Computed properties of Ti4AlGaO2 (P-6m2)

This crystal was modelled from Ti2AlO (P63/mmc; itself a constructed crystal) by making a 1 + 1 superlattice of Al and Ga (0001) planes (on the ordered crystal's own axes).

Method
We optimised the atoms and lattice with plane-wave r2SCAN in our DFT code, keeping the symmetry. For comparison we relaxed it with the hybrid HSE06 (our DFT code) and the machine-learned potential SevenNet-0.

Computing times, on virtual CPUs of a shared AMD EPYC server
Method | k-points | One run
r2SCAN (our DFT code) | 15×15×3 | 55 s on 1 CPU
r2SCAN (VASP) | 15×15×3 | not given
r2SCAN+D3(BJ) (our DFT code) | 15×15×3 | 32 s on 1 CPU
HSE06 (our DFT code) | 14×14×3 | 42 s on 8 CPUs
SevenNet-0 | n/a | 1.6 s on 1 CPU
PBEsol+DMFT (w2dynamics) | 14×14×2 | not given
One run is the wall time to compute the 8-atom cell from scratch, at fixed geometry with those k-points, plus any analysis of its bands, orbitals and charges, which differs between methods. DMFT's k-points and times are for primitive cells, which can have fewer atoms, and one run covers its bands and all the iterations of its loop.

HSE06 tends to make a metal's bands too wide and its moments too large, so a GGA is often nearer to measurement. The density of states is a broadened average over interpolated bands, and can be 20% or more from the value at the Fermi level itself.

Structure
The crystal is hexagonal (P-6m2). Its primitive cell in JSON:
{"lattice_angstrom": [[2.8985, 0.0, 0.0], [-1.4492, 2.5102, 0.0], [0.0, 0.0, 14.019]], "species": ["O", "O", "Ga", "Al", "Ti", "Ti", "Ti", "Ti"], "fractional": [[0.0, 0.0, 0.0017], [0.0, 0.0, 0.4983], [0.3333, 0.6667, 0.25], [0.6667, 0.3333, 0.75], [0.3333, 0.6667, 0.5926], [0.6667, 0.3333, 0.4043], [0.6667, 0.3333, 0.0957], [0.3333, 0.6667, 0.9074]]}

Stability
At 0 K, SevenNet-0 finds no imaginary vibration in a supercell of 32 atoms.

Properties
Method | Formation energy (eV/atom) | Volume per atom (Å³) | Bulk modulus (GPa) | Density of states within 0.4 eV of E_F (states/eV per atom)
r2SCAN | −1.606 | 12.75 | n/a | 0.59
HSE06 | −1.517 | 12.61 | n/a | 0.48
SevenNet-0 | −1.402 | 13.04 | 136 | n/a

It has no band gap in r2SCAN, and the states at the Fermi level are mainly Ti d. It has none in HSE06 either. Dynamical mean-field theory (PBEsol+DMFT in w2dynamics; U = 4.6 eV and J = 0.57 eV on Ti d; a static U of 8 eV on O p) describes the paramagnet at 600 K. Such results depend on U and J, and some true Mott insulators stay metals. The paramagnet is a Fermi liquid. It has a mass enhancement of 1.3 and no large unscreened d moment.